Relaxed structures from a DFT study of interstitial Ag at the 30° Shockley partial in Si (Fd-3m)

They can include metastable forms and reference structures, such as a clean host or a free molecule. Learned potentials proposed many of the starting structures, and made any amorphous part.

The defect in the dipole's cell (AgSi576, net moment 1 μB), relaxed in r2SCAN:
577
Lattice="20.5541 -18.8822 0.9265 19.5229 18.8822 -0.7957 0 0 15.3992" pbc="T T T"
Si 11.993 9.03 -0.317
Si 27.567 9.823 -0.266
Si 16.5 5.888 -0.15
Si 25.382 6.67 -0.174
Si 25.362 9.019 -0.184
Si 14.233 9.809 -0.202
Si 14.26 12.177 -0.182
Si 16.551 3.532 -0.084
Si 23.224 3.529 -0.068
Si 23.172 5.881 -0.124
Si 18.725 6.667 -0.122
Si 18.707 9.023 -0.138
Si 20.93 9.806 -0.134
Si 20.94 12.162 -0.106
Si 23.159 12.949 -0.132
Si 16.502 12.951 -0.116
Si 23.195 15.305 -0.067
Si 21.017 2.739 -0.044
Si 16.563 15.31 -0.043
Si 18.804 16.105 -0.018
Si 12.38 -0.411 0.141
Si 18.914 -0.399 0.084
Si 14.552 0.389 0.069
Si 21.118 0.385 0.065
Si 12.423 -2.779 0.266
Si 25.753 -2.75 0.255
Si 28.087 -6.661 0.406
Si 10.289 -6.036 0.434
Si 10.285 -3.727 0.436
Si 30.328 -3.445 0.45
Si 30.322 -5.838 0.51
Si 8.049 -6.727 0.554
Si 5.878 -2.772 0.67
Si 32.601 -2.735 0.83
Si 5.954 -0.392 0.847
Si 3.79 0.41 0.938
Si 39.558 -0.409 1.066
Si 37.368 0.397 1.116
Si 4.065 2.764 1.161
Si 6.333 3.53 1.242
Si 32.826 -0.402 1.277
Si 6.378 5.895 1.319
Si 33.115 3.605 1.427
Si 33.131 5.944 1.475
Si 8.627 6.648 1.519
Si 28.7 6.713 1.607
Si 28.688 9.053 1.629
Si 10.876 9.84 1.581
Si 9.187 -0.624 1.716
Si 10.95 2.694 1.681
Si 30.906 2.87 1.666
Si 13.136 5.879 1.681
Si 26.504 5.892 1.738
Si 15.358 9.029 1.736
Si 24.253 9.799 1.75
Si 13.174 3.516 1.763
Si 26.548 3.538 1.789
Si 19.842 5.88 1.812
Si 15.367 6.667 1.759
Si 22.059 6.664 1.801
Si 22.038 9.016 1.787
Si 17.59 9.808 1.783
Si 24.254 12.148 1.774
Si 17.609 12.167 1.812
Si 19.838 12.952 1.828
Si 17.679 2.743 1.864
Si 24.348 2.742 1.856
Si 19.896 3.525 1.87
Si 19.89 15.309 1.899
Si 22.115 16.106 1.882
Si 15.596 -0.4 2.043
Si 22.261 -0.402 1.988
Si 28.815 -0.38 1.969
Si 11.247 0.368 2.037
Si 17.801 0.391 2.006
Si 24.463 0.389 1.956
Si 17.966 -16.116 2.091
Si 20.191 -15.319 2.075
Si 20.24 -12.962 2.148
Si 20.177 -3.537 2.115
Si 15.726 -2.754 2.129
Si 22.394 -2.754 2.122
Si 15.821 -12.159 2.201
Si 22.47 -12.178 2.166
Si 15.821 -9.81 2.228
Si 22.487 -9.819 2.197
Si 18.037 -9.027 2.191
Si 24.72 -9.04 2.245
Si 18.015 -6.674 2.18
Si 24.708 -6.679 2.225
Si 13.57 -5.906 2.242
Si 20.232 -5.891 2.171
Si 13.527 -3.553 2.192
Si 26.902 -3.527 2.221
Si 11.387 -9.066 2.346
Si 26.94 -5.891 2.304
Si 9.17 -2.884 2.327
Si 29.127 -2.706 2.307
Si 30.883 0.609 2.325
Si 29.201 -9.852 2.403
Si 11.375 -6.728 2.37
Si 31.451 -6.661 2.466
Si 6.942 -5.955 2.498
Si 6.962 -3.617 2.545
Si 33.702 -5.911 2.663
Si 33.752 -3.548 2.739
Si 7.258 0.365 2.696
Si 36.016 -2.776 2.816
Si 2.723 -0.407 2.857
Si 0.535 0.399 2.907
Si 36.286 -0.42 3.028
Si 34.125 0.403 3.131
Si 7.479 2.706 3.15
Si 34.201 2.778 3.307
Si 32.027 6.716 3.421
Si 9.749 3.433 3.537
Si 9.753 5.825 3.478
Si 29.786 6.027 3.544
Si 11.993 9.029 3.534
Si 29.784 3.718 3.554
Si 11.989 6.649 3.579
Si 27.58 9.812 3.581
Si 14.318 2.736 3.73
Si 27.648 2.767 3.722
Si 16.494 5.883 3.701
Si 23.181 5.882 3.723
Si 18.721 6.665 3.728
Si 25.392 6.673 3.671
Si 18.707 9.022 3.711
Si 25.368 9.023 3.663
Si 14.232 9.811 3.65
Si 20.931 9.807 3.715
Si 14.255 12.18 3.675
Si 20.946 12.164 3.742
Si 16.497 12.953 3.739
Si 23.168 12.951 3.715
Si 21.025 2.741 3.804
Si 16.543 3.525 3.769
Si 23.233 3.529 3.778
Si 16.553 15.313 3.815
Si 23.217 15.309 3.778
Si 18.792 16.105 3.838
Si 18.95 -0.397 3.925
Si 25.518 -0.401 3.926
Si 21.152 0.388 3.907
Si 27.688 0.401 3.867
Si 21.278 -16.115 3.993
Si 16.888 -15.311 4.041
Si 23.52 -15.321 4.019
Si 19.055 -2.75 4.03
Si 12.226 -0.429 4.047
Si 14.439 0.386 3.95
Si 16.919 -12.955 4.108
Si 23.577 -12.962 4.094
Si 19.138 -12.171 4.083
Si 19.146 -9.814 4.113
Si 21.37 -9.033 4.118
Si 21.35 -6.677 4.105
Si 16.903 -5.892 4.106
Si 23.576 -5.898 4.134
Si 16.848 -3.54 4.054
Si 23.524 -3.542 4.069
Si 12.416 -2.775 4.123
Si 25.745 -2.748 4.11
Si 25.819 -12.187 4.161
Si 12.508 -9.834 4.242
Si 25.844 -9.82 4.184
Si 14.713 -9.029 4.163
Si 14.693 -6.68 4.155
Si 28.085 -9.04 4.301
Si 28.092 -6.66 4.254
Si 10.245 -5.915 4.291
Si 10.226 -3.554 4.299
Si 30.344 -3.452 4.293
Si 8.045 -6.724 4.404
Si 30.331 -5.841 4.353
Si 5.92 -2.792 4.512
Si 6.135 -0.43 4.635
Si 32.631 -2.737 4.655
Si 3.929 0.392 4.742
Si 30.929 0.616 4.794
Si 39.499 -0.408 4.948
Si 32.988 -0.406 5.02
Si 37.307 0.397 5.009
Si 4.085 2.756 5
Si 6.348 3.52 5.076
Si 6.386 5.888 5.16
Si 33.135 3.62 5.254
Si 33.141 5.956 5.323
Si 30.933 2.878 5.386
Si 8.632 6.646 5.364
Si 10.875 9.843 5.431
Si 10.923 2.68 5.546
Si 13.127 5.869 5.535
Si 28.691 6.731 5.503
Si 28.686 9.065 5.502
Si 13.159 3.501 5.617
Si 26.538 3.549 5.644
Si 26.497 5.901 5.595
Si 15.361 6.66 5.61
Si 22.061 6.663 5.647
Si 15.356 9.023 5.585
Si 22.037 9.016 5.635
Si 17.59 9.804 5.632
Si 24.253 9.797 5.598
Si 24.25 12.145 5.628
Si 28.976 -0.362 5.724
Si 17.684 2.745 5.711
Si 24.341 2.746 5.714
Si 19.9 3.527 5.717
Si 19.844 5.881 5.659
Si 17.612 12.164 5.658
Si 19.842 12.951 5.674
Si 19.898 15.309 5.742
Si 22.125 16.107 5.723
Si 15.63 -0.4 5.849
Si 17.825 0.392 5.829
Si 24.436 0.393 5.843
Si 20.185 -15.318 5.932
Si 22.242 -0.402 5.862
Si 17.958 -16.116 5.95
Si 20.237 -12.96 6.001
Si 15.828 -12.152 6.047
Si 22.467 -12.173 6.019
Si 22.487 -9.814 6.047
Si 18.039 -9.024 6.043
Si 18.014 -6.672 6.034
Si 20.231 -5.891 6.024
Si 13.534 -3.556 6.041
Si 20.175 -3.537 5.968
Si 15.731 -2.754 5.971
Si 22.391 -2.755 5.975
Si 11.09 0.348 5.988
Si 15.824 -9.804 6.078
Si 24.721 -9.034 6.097
Si 24.715 -6.671 6.074
Si 13.576 -5.908 6.084
Si 26.916 -3.512 6.069
Si 29.153 -2.694 6.144
Si 11.388 -9.066 6.171
Si 11.379 -6.73 6.17
Si 26.949 -5.88 6.15
Si 29.202 -9.852 6.252
Si 31.446 -6.656 6.32
Si 9.144 -2.874 6.305
Si 6.936 -5.959 6.353
Si 6.944 -3.622 6.423
Si 33.693 -5.9 6.518
Si 33.735 -3.532 6.599
Si 7.093 0.394 6.649
Si 35.998 -2.767 6.673
Si 2.782 -0.405 6.652
Si 0.589 0.399 6.715
Si 36.173 -0.404 6.92
Si 9.143 -0.622 6.961
Si 33.973 0.421 7.018
Si 7.449 2.724 7.021
Si 34.166 2.783 7.158
Si 9.746 5.83 7.332
Si 32.029 6.722 7.269
Si 9.733 3.442 7.393
Si 29.841 3.571 7.376
Si 29.825 5.925 7.383
Si 11.984 6.65 7.43
Si 11.993 9.03 7.382
Si 27.566 9.828 7.433
Si 16.5 5.888 7.55
Si 25.38 6.674 7.524
Si 25.361 9.022 7.515
Si 14.233 9.81 7.497
Si 14.26 12.177 7.518
Si 14.331 2.736 7.576
Si 27.659 2.768 7.561
Si 16.551 3.532 7.616
Si 23.225 3.531 7.631
Si 23.171 5.883 7.576
Si 18.725 6.667 7.577
Si 18.707 9.024 7.561
Si 20.931 9.806 7.565
Si 20.94 12.162 7.593
Si 23.16 12.948 7.567
Si 16.502 12.951 7.583
Si 23.196 15.305 7.633
Si 25.627 -0.395 7.741
Si 27.836 0.42 7.655
Si 21.018 2.74 7.656
Si 16.561 15.311 7.655
Si 18.804 16.105 7.681
Si 21.292 -16.115 7.836
Si 12.379 -0.411 7.841
Si 18.914 -0.398 7.785
Si 14.55 0.389 7.769
Si 21.118 0.387 7.768
Si 16.867 -15.316 7.894
Si 23.532 -15.323 7.86
Si 23.582 -12.963 7.938
Si 19.133 -12.172 7.935
Si 16.841 -3.537 7.906
Si 23.532 -3.535 7.917
Si 19.048 -2.75 7.881
Si 16.911 -12.958 7.96
Si 25.825 -12.193 8.005
Si 19.147 -9.815 7.963
Si 25.846 -9.823 8.031
Si 14.708 -9.031 8.013
Si 21.371 -9.031 7.969
Si 14.683 -6.681 8.008
Si 21.355 -6.674 7.954
Si 16.894 -5.89 7.957
Si 23.582 -5.893 7.983
Si 12.423 -2.778 7.966
Si 25.757 -2.745 7.957
Si 12.494 -9.815 8.093
Si 28.084 -9.04 8.15
Si 28.088 -6.659 8.106
Si 10.289 -6.035 8.134
Si 10.285 -3.727 8.135
Si 30.324 -5.836 8.207
Si 30.33 -3.444 8.15
Si 8.048 -6.724 8.254
Si 5.879 -2.773 8.37
Si 32.603 -2.72 8.522
Si 5.954 -0.392 8.546
Si 3.79 0.41 8.637
Si 39.561 -0.409 8.761
Si 37.373 0.397 8.808
Si 32.837 -0.376 8.941
Si 4.065 2.764 8.861
Si 6.334 3.53 8.942
Si 6.378 5.895 9.019
Si 33.12 3.611 9.123
Si 33.136 5.95 9.173
Si 8.627 6.648 9.219
Si 30.908 2.892 9.333
Si 28.696 6.727 9.307
Si 28.686 9.063 9.331
Si 10.876 9.841 9.28
Si 9.187 -0.625 9.416
Si 10.95 2.694 9.38
Si 13.136 5.88 9.381
Si 26.502 5.902 9.437
Si 15.358 9.03 9.436
Si 13.174 3.517 9.463
Si 26.544 3.55 9.488
Si 19.842 5.881 9.511
Si 15.367 6.668 9.459
Si 22.059 6.664 9.501
Si 22.038 9.017 9.487
Si 17.59 9.808 9.483
Si 24.253 9.8 9.45
Si 24.254 12.148 9.475
Si 17.608 12.167 9.51
Si 19.838 12.952 9.528
Si 17.68 2.743 9.564
Si 24.348 2.745 9.555
Si 19.897 3.527 9.57
Si 19.89 15.309 9.598
Si 22.115 16.106 9.581
Si 15.596 -0.4 9.743
Si 22.274 -0.4 9.685
Si 28.835 -0.376 9.652
Si 11.246 0.368 9.737
Si 17.801 0.391 9.706
Si 24.481 0.391 9.652
Si 17.969 -16.116 9.789
Si 20.193 -15.318 9.774
Si 20.241 -12.961 9.848
Si 20.178 -3.534 9.814
Si 15.726 -2.754 9.829
Si 22.396 -2.753 9.821
Si 15.824 -12.155 9.9
Si 22.471 -12.177 9.866
Si 15.823 -9.806 9.927
Si 22.488 -9.818 9.897
Si 18.039 -9.025 9.891
Si 24.72 -9.039 9.945
Si 18.016 -6.672 9.879
Si 24.71 -6.676 9.924
Si 13.571 -5.905 9.942
Si 20.234 -5.889 9.871
Si 13.527 -3.552 9.892
Si 26.903 -3.524 9.924
Si 30.904 0.626 9.871
Si 11.388 -9.063 10.047
Si 26.942 -5.888 10.004
Si 9.171 -2.884 10.027
Si 29.128 -2.704 10.009
Si 29.201 -9.851 10.103
Si 11.376 -6.726 10.07
Si 31.45 -6.659 10.166
Si 6.942 -5.956 10.199
Si 6.962 -3.617 10.245
Si 33.7 -5.905 10.36
Si 33.744 -3.54 10.435
Si 7.257 0.365 10.396
Si 36.014 -2.775 10.513
Si 2.723 -0.407 10.555
Si 0.534 0.399 10.605
Si 36.298 -0.42 10.722
Si 34.135 0.386 10.795
Si 7.478 2.706 10.85
Si 34.203 2.764 10.996
Si 32.03 6.716 11.119
Si 9.748 3.433 11.236
Si 29.787 3.723 11.225
Si 9.753 5.825 11.178
Si 29.788 6.031 11.238
Si 11.993 9.031 11.234
Si 11.988 6.649 11.279
Si 14.231 9.814 11.349
Si 27.581 9.812 11.285
Si 14.318 2.736 11.429
Si 27.65 2.783 11.415
Si 16.494 5.884 11.4
Si 23.181 5.882 11.424
Si 18.721 6.665 11.428
Si 25.391 6.675 11.372
Si 18.706 9.022 11.41
Si 25.368 9.024 11.364
Si 20.93 9.807 11.415
Si 14.253 12.183 11.373
Si 20.946 12.164 11.441
Si 16.497 12.953 11.438
Si 23.168 12.951 11.415
Si 27.708 0.424 11.549
Si 21.026 2.742 11.503
Si 16.544 3.526 11.468
Si 23.234 3.528 11.478
Si 16.551 15.311 11.513
Si 23.216 15.309 11.478
Si 18.79 16.106 11.536
Si 18.954 -0.396 11.621
Si 25.534 -0.396 11.624
Si 21.157 0.389 11.603
Si 21.278 -16.115 11.693
Si 16.886 -15.314 11.737
Si 23.519 -15.321 11.719
Si 19.056 -2.75 11.729
Si 12.227 -0.429 11.747
Si 14.439 0.386 11.65
Si 16.919 -12.957 11.806
Si 23.576 -12.962 11.794
Si 19.138 -12.171 11.782
Si 19.146 -9.814 11.812
Si 21.37 -9.032 11.818
Si 21.351 -6.675 11.804
Si 16.903 -5.892 11.805
Si 23.577 -5.896 11.834
Si 16.849 -3.539 11.753
Si 23.525 -3.539 11.768
Si 12.416 -2.775 11.823
Si 25.745 -2.743 11.81
Si 25.819 -12.187 11.861
Si 12.51 -9.834 11.942
Si 25.844 -9.819 11.883
Si 14.714 -9.028 11.862
Si 14.693 -6.679 11.855
Si 28.084 -9.039 12.001
Si 28.092 -6.659 11.955
Si 10.245 -5.915 11.992
Si 10.226 -3.554 11.999
Si 30.341 -3.453 11.993
Si 8.046 -6.724 12.107
Si 30.331 -5.841 12.053
Si 5.919 -2.792 12.212
Si 6.133 -0.43 12.335
Si 30.947 0.609 12.33
Si 32.627 -2.736 12.357
Si 3.926 0.392 12.442
Si 39.5 -0.408 12.647
Si 33.001 -0.406 12.693
Si 37.31 0.397 12.705
Si 4.084 2.756 12.7
Si 6.347 3.52 12.776
Si 33.139 3.607 12.946
Si 6.386 5.888 12.86
Si 30.938 2.862 13.047
Si 33.141 5.946 13.02
Si 8.632 6.647 13.064
Si 10.875 9.843 13.131
Si 10.923 2.68 13.245
Si 13.127 5.869 13.234
Si 28.696 6.718 13.203
Si 28.688 9.056 13.204
Si 13.159 3.501 13.317
Si 26.538 3.547 13.344
Si 26.498 5.899 13.296
Si 15.361 6.661 13.309
Si 22.061 6.663 13.347
Si 15.356 9.024 13.284
Si 22.037 9.015 13.336
Si 17.589 9.804 13.332
Si 24.252 9.797 13.3
Si 24.25 12.145 13.329
Si 28.996 -0.375 13.416
Si 17.684 2.745 13.41
Si 24.342 2.744 13.414
Si 19.9 3.527 13.416
Si 19.844 5.881 13.358
Si 17.612 12.164 13.358
Si 19.842 12.951 13.374
Si 19.896 15.309 13.441
Si 22.124 16.107 13.422
Si 15.632 -0.401 13.548
Si 17.827 0.392 13.527
Si 24.438 0.391 13.538
Si 17.955 -16.116 13.648
Si 20.183 -15.318 13.631
Si 22.244 -0.403 13.557
Si 20.236 -12.961 13.701
Si 15.827 -12.156 13.746
Si 22.466 -12.174 13.719
Si 22.487 -9.814 13.747
Si 18.039 -9.026 13.743
Si 18.014 -6.673 13.733
Si 20.231 -5.891 13.723
Si 13.534 -3.556 13.741
Si 20.175 -3.537 13.667
Si 15.731 -2.755 13.67
Si 22.391 -2.755 13.674
Si 11.091 0.348 13.687
Si 15.823 -9.807 13.777
Si 24.721 -9.034 13.796
Si 24.714 -6.672 13.774
Si 13.576 -5.909 13.784
Si 26.915 -3.516 13.765
Si 29.151 -2.704 13.845
Si 11.388 -9.069 13.871
Si 11.379 -6.732 13.871
Si 26.948 -5.883 13.851
Si 29.202 -9.852 13.952
Si 31.446 -6.656 14.021
Si 9.144 -2.873 14.005
Si 6.936 -5.959 14.054
Si 6.944 -3.622 14.124
Si 33.693 -5.899 14.219
Si 33.735 -3.529 14.298
Si 7.093 0.394 14.349
Si 36.001 -2.77 14.373
Si 2.779 -0.405 14.353
Si 0.586 0.398 14.417
Si 36.185 -0.409 14.621
Si 9.143 -0.621 14.66
Si 33.973 0.407 14.722
Si 7.449 2.725 14.72
Si 34.159 2.773 14.861
Ag 30.949 0.421 15.019
Si 9.746 5.83 15.031
Si 32.029 6.713 14.966
Si 9.733 3.442 15.093
Si 29.853 3.531 15.073
Si 29.831 5.9 15.083
Si 11.985 6.65 15.13
Si 14.331 2.736 15.275
Si 27.658 2.753 15.258
Si 25.6 -0.403 15.447
Si 27.812 0.401 15.351
Si 21.29 -16.115 15.536
Si 16.861 -15.321 15.594
Si 23.53 -15.323 15.559
Si 23.582 -12.964 15.638
Si 19.131 -12.175 15.634
Si 16.841 -3.538 15.605
Si 23.528 -3.539 15.617
Si 19.049 -2.752 15.581
Si 16.908 -12.962 15.659
Si 25.824 -12.194 15.705
Si 19.145 -9.818 15.663
Si 25.845 -9.824 15.731
Si 14.707 -9.034 15.713
Si 21.369 -9.034 15.669
Si 14.682 -6.684 15.707
Si 21.353 -6.677 15.654
Si 16.893 -5.892 15.657
Si 23.579 -5.896 15.683
Si 12.493 -9.822 15.791
Si 28.084 -9.041 15.849
